Relaxed crystal structures

LiScTeSe (P3m1), relaxed in r2SCAN:
{"group": "P3m1", "cell": {"a": 4.084, "c": 7.091}, "sites": [["Li", "1a", 0, 0, 0], ["Sc", "1b", "1/3", "2/3", 0.4615], ["Te", "1c", "2/3", "1/3", 0.2056], ["Se", "1a", 0, 0, 0.6468]]}

LiScSeS (P3m1), relaxed in r2SCAN:
{"group": "P3m1", "cell": {"a": 3.834, "c": 6.611}, "sites": [["Li", "1a", 0, 0, 0], ["Sc", "1b", "1/3", "2/3", 0.446], ["Se", "1c", "2/3", "1/3", 0.1959], ["S", "1a", 0, 0, 0.6391]]}

LiScSeS (R3m), relaxed in r2SCAN:
{"group": "R3m", "cell": {"a": 3.773, "c": 18.729}, "sites": [["Sc", "3a", 0, 0, 0], ["Li", "3a", 0, 0, 0.5077], ["S", "3a", 0, 0, 0.2576], ["Se", "3a", 0, 0, 0.7512]]}

AgScSeS (R3m), relaxed in r2SCAN:
{"group": "R3m", "cell": {"a": 3.856, "c": 20.85}, "sites": [["Ag", "3a", 0, 0, 0], ["Sc", "3a", 0, 0, 0.1557], ["Se", "3a", 0, 0, 0.4111], ["S", "3a", 0, 0, 0.8835]]}

AgScSeS (P3m1), relaxed in r2SCAN:
{"group": "P3m1", "cell": {"a": 3.871, "c": 6.912}, "sites": [["Ag", "1a", 0, 0, 0], ["Sc", "1b", "1/3", "2/3", 0.4662], ["Se", "1c", "2/3", "1/3", 0.2327], ["S", "1a", 0, 0, 0.6487]]}

LiScSeS (R3m), relaxed in r2SCAN:
{"group": "R3m", "cell": {"a": 3.812, "c": 20.269}, "sites": [["Li", "3a", 0, 0, 0], ["Sc", "3a", 0, 0, 0.153], ["Se", "3a", 0, 0, 0.4032], ["S", "3a", 0, 0, 0.8828]]}

CuScSeS (P3m1), relaxed in r2SCAN:
{"group": "P3m1", "cell": {"a": 3.853, "c": 6.134}, "sites": [["Cu", "1a", 0, 0, 0], ["Sc", "1b", "1/3", "2/3", 0.4286], ["Se", "1c", "2/3", "1/3", 0.157], ["S", "1a", 0, 0, 0.6354]]}

AuScSeS (P3m1), relaxed in r2SCAN:
{"group": "P3m1", "cell": {"a": 3.874, "c": 6.834}, "sites": [["Au", "1a", 0, 0, 0], ["Sc", "1b", "1/3", "2/3", 0.4766], ["Se", "1c", "2/3", "1/3", 0.2426], ["S", "1a", 0, 0, 0.6617]]}
